Relaxed surfaces of Hf3TeAs2Si3 (C2/m)

Miller indices refer to the conventional cell with roughly a = 15.4 Å, b = 5.1 Å, c = 8.6 Å, beta = 90.0°. A slab's termination, or an adsorbate's site, needn't be the most stable one. Unless it was free, the lattice is the bulk crystal's, which may come from another functional.

A (001) slab (8 As, 12 Hf, 12 Si and 4 Te atoms), relaxed in RPBE:
36
Lattice="5.2097 0 0 2.6048 7.8168 0 0 0 30.0822" pbc="T T F"
Te 5.21 1.298 7.195
As 2.605 3.891 7.825
As 5.21 6.52 7.827
Hf 2.605 1.296 8.657
Hf 5.21 3.944 8.672
Hf 2.605 6.472 8.674
Si 1.295 0.005 10.82
Si 3.914 0.005 10.82
Si 1.299 2.598 10.811
Si 3.911 2.598 10.811
Si 3.903 5.201 10.847
Si 6.516 5.201 10.847
Hf 5.21 1.358 12.94
Hf 2.605 3.83 12.982
Hf 5.21 6.528 12.954
As 2.605 1.291 13.994
As 5.21 3.943 13.999
Te 2.605 6.472 14.134
Te 5.21 1.392 15.948
As 2.605 3.921 16.084
As 5.21 6.573 16.088
Hf 2.605 1.337 17.128
Hf 5.21 4.034 17.1
Hf 2.605 6.506 17.142
Si 1.298 2.663 19.235
Si 3.912 2.663 19.235
Si 1.295 0.043 19.262
Si 3.914 0.043 19.262
Si 3.904 5.266 19.271
Si 6.515 5.266 19.271
Hf 5.21 1.392 21.408
Hf 2.605 3.92 21.41
Hf 5.21 6.568 21.425
As 2.605 1.345 22.255
As 5.21 3.973 22.257
Te 2.605 6.566 22.887

A (001) slab with H added as an adsorbate (16 As, 1 H, 24 Hf, 24 Si and 8 Te atoms), relaxed in RPBE with the first 36 atoms held:
73
Lattice="2.6048 7.8168 0 -10.4193 0 0 0 0 30.0822" pbc="T T F"
Te -5.21 1.298 5.945
Te 0 1.298 5.945
As -7.814 3.891 6.575
As -2.605 3.891 6.575
As -5.21 6.52 6.577
As 0 6.52 6.577
Hf -7.814 1.296 7.407
Hf -2.605 1.296 7.407
Hf -5.21 3.944 7.422
Hf 0 3.944 7.422
Hf -7.814 6.472 7.424
Hf -2.605 6.472 7.424
Si -9.124 0.005 9.57
Si -6.505 0.005 9.57
Si -3.914 0.005 9.57
Si -1.295 0.005 9.57
Si -9.12 2.598 9.561
Si -6.509 2.598 9.561
Si -3.911 2.598 9.561
Si -1.299 2.598 9.561
Si -6.516 5.201 9.597
Si -3.903 5.201 9.597
Si -1.307 5.201 9.597
Si 1.307 5.201 9.597
Hf -5.21 1.358 11.69
Hf 0 1.358 11.69
Hf -7.814 3.83 11.732
Hf -2.605 3.83 11.732
Hf -5.21 6.528 11.704
Hf 0 6.528 11.704
As -7.814 1.291 12.744
As -2.605 1.291 12.744
As -5.21 3.943 12.749
As 0 3.943 12.749
Te -7.814 6.472 12.884
Te -2.605 6.472 12.884
Te -5.21 1.397 14.708
Te -0.001 1.398 14.709
As -2.601 3.929 14.848
As -7.817 3.93 14.85
As -5.209 6.591 14.859
As -0.001 6.586 14.864
Hf -5.209 4.046 15.848
Hf -7.814 1.348 15.892
Hf -2.606 1.344 15.895
Hf 0 4.043 15.854
Hf -7.812 6.514 15.902
Hf -2.607 6.51 15.902
Si -9.117 0.046 18.022
Si -6.509 0.047 18.017
Si -3.92 0.042 18.023
Si -1.295 0.046 18.022
Si -9.124 2.682 17.991
Si -6.494 2.683 18.002
Si -3.923 2.68 17.997
Si -1.298 2.682 17.992
Si -6.504 5.271 18.035
Si -3.916 5.27 18.041
Si -1.3 5.273 18.026
Si 1.304 5.273 18.029
Hf -5.217 1.38 20.168
Hf 0.003 1.408 20.17
Hf -7.829 3.936 20.158
Hf -2.586 3.93 20.155
Hf -5.214 6.597 20.17
Hf 0.004 6.567 20.176
As -7.806 1.37 21.02
As -2.615 1.356 20.98
As -0.003 3.976 21.03
As -5.206 3.981 21.166
Te -2.61 6.567 21.641
Te -7.806 6.569 21.651
H -5.212 3.974 22.697

A (001) slab with OH added as an adsorbate (16 As, 1 H, 24 Hf, 1 O, 24 Si and 8 Te atoms), relaxed in RPBE with the first 36 atoms held:
74
Lattice="2.6048 7.8168 0 -10.4193 0 0 0 0 30.0822" pbc="T T F"
Te -5.21 1.298 5.945
Te 0 1.298 5.945
As -7.814 3.891 6.575
As -2.605 3.891 6.575
As -5.21 6.52 6.577
As 0 6.52 6.577
Hf -7.814 1.296 7.407
Hf -2.605 1.296 7.407
Hf -5.21 3.944 7.422
Hf 0 3.944 7.422
Hf -7.814 6.472 7.424
Hf -2.605 6.472 7.424
Si -9.124 0.005 9.57
Si -6.505 0.005 9.57
Si -3.914 0.005 9.57
Si -1.295 0.005 9.57
Si -9.12 2.598 9.561
Si -6.509 2.598 9.561
Si -3.911 2.598 9.561
Si -1.299 2.598 9.561
Si -6.516 5.201 9.597
Si -3.903 5.201 9.597
Si -1.307 5.201 9.597
Si 1.307 5.201 9.597
Hf -5.21 1.358 11.69
Hf 0 1.358 11.69
Hf -7.814 3.83 11.732
Hf -2.605 3.83 11.732
Hf -5.21 6.528 11.704
Hf 0 6.528 11.704
As -7.814 1.291 12.744
As -2.605 1.291 12.744
As -5.21 3.943 12.749
As 0 3.943 12.749
Te -7.814 6.472 12.884
Te -2.605 6.472 12.884
Te -5.209 1.397 14.71
Te -0.001 1.399 14.71
As -7.817 3.93 14.854
As -2.601 3.928 14.851
As -5.209 6.591 14.861
As -0.001 6.585 14.866
Hf -5.208 4.046 15.849
Hf -7.815 1.346 15.892
Hf -2.606 1.343 15.897
Hf 0 4.043 15.857
Hf -7.812 6.515 15.904
Hf -2.606 6.511 15.903
Si -9.119 0.046 18.028
Si -6.51 0.047 18.019
Si -3.918 0.04 18.024
Si -1.295 0.045 18.026
Si -9.125 2.679 17.995
Si -6.494 2.683 18.003
Si -3.923 2.68 17.994
Si -1.299 2.678 17.994
Si -6.501 5.273 18.036
Si -3.918 5.271 18.045
Si -1.3 5.272 18.029
Si 1.303 5.275 18.032
Hf -5.221 1.373 20.166
Hf 0.008 1.404 20.176
Hf -7.834 3.934 20.155
Hf -2.584 3.934 20.155
Hf -5.212 6.605 20.175
Hf 0.004 6.559 20.182
As -2.615 1.354 20.959
As -0.006 3.972 21.042
As -7.804 1.377 21.053
As -5.21 3.983 21.097
Te -7.808 6.564 21.661
Te -2.607 6.568 21.656
O -5.13 3.951 22.967
H -5.876 3.412 23.284

A (001) slab with OH added as an adsorbate (16 As, 1 H, 24 Hf, 1 O, 24 Si and 8 Te atoms), relaxed in RPBE with the first 36 atoms held:
74
Lattice="2.6048 7.8168 0 -10.4193 0 0 0 0 30.0822" pbc="T T F"
Te -5.21 1.298 5.945
Te 0 1.298 5.945
As -7.814 3.891 6.575
As -2.605 3.891 6.575
As -5.21 6.52 6.577
As 0 6.52 6.577
Hf -7.814 1.296 7.407
Hf -2.605 1.296 7.407
Hf -5.21 3.944 7.422
Hf 0 3.944 7.422
Hf -7.814 6.472 7.424
Hf -2.605 6.472 7.424
Si -9.124 0.005 9.57
Si -6.505 0.005 9.57
Si -3.914 0.005 9.57
Si -1.295 0.005 9.57
Si -9.12 2.598 9.561
Si -6.509 2.598 9.561
Si -3.911 2.598 9.561
Si -1.299 2.598 9.561
Si -6.516 5.201 9.597
Si -3.903 5.201 9.597
Si -1.307 5.201 9.597
Si 1.307 5.201 9.597
Hf -5.21 1.358 11.69
Hf 0 1.358 11.69
Hf -7.814 3.83 11.732
Hf -2.605 3.83 11.732
Hf -5.21 6.528 11.704
Hf 0 6.528 11.704
As -7.814 1.291 12.744
As -2.605 1.291 12.744
As -5.21 3.943 12.749
As 0 3.943 12.749
Te -7.814 6.472 12.884
Te -2.605 6.472 12.884
Te -5.215 1.398 14.707
Te 0.005 1.396 14.715
As -7.815 3.923 14.846
As -2.605 3.926 14.867
As -5.214 6.582 14.878
As 0.004 6.575 14.855
Hf -7.813 1.347 15.902
Hf -2.606 1.336 15.877
Hf -5.225 4.039 15.868
Hf 0.015 4.044 15.868
Hf -7.816 6.502 15.907
Hf -2.604 6.512 15.89
Si -9.12 0.036 18.019
Si -6.506 0.032 18.014
Si -3.913 0.043 18.015
Si -1.295 0.048 18.014
Si -9.104 2.681 18.005
Si -6.52 2.669 18.019
Si -3.912 2.66 17.975
Si -1.304 2.671 17.968
Si -3.906 5.275 18.015
Si -1.3 5.289 18.014
Si -6.539 5.258 18.065
Si 1.315 5.277 18.064
Hf -5.182 1.386 20.148
Hf -0.022 1.421 20.132
Hf -2.613 3.934 20.122
Hf -5.216 6.497 20.175
Hf 0.013 6.599 20.185
Hf -7.794 3.912 20.488
As -7.806 1.248 20.803
As -0.068 4.002 20.914
As -2.606 1.37 21.018
As -5.122 3.938 21.043
Te -2.602 6.576 21.651
Te -7.813 6.751 21.675
O -7.926 3.681 22.513
H -7.159 3.762 23.1
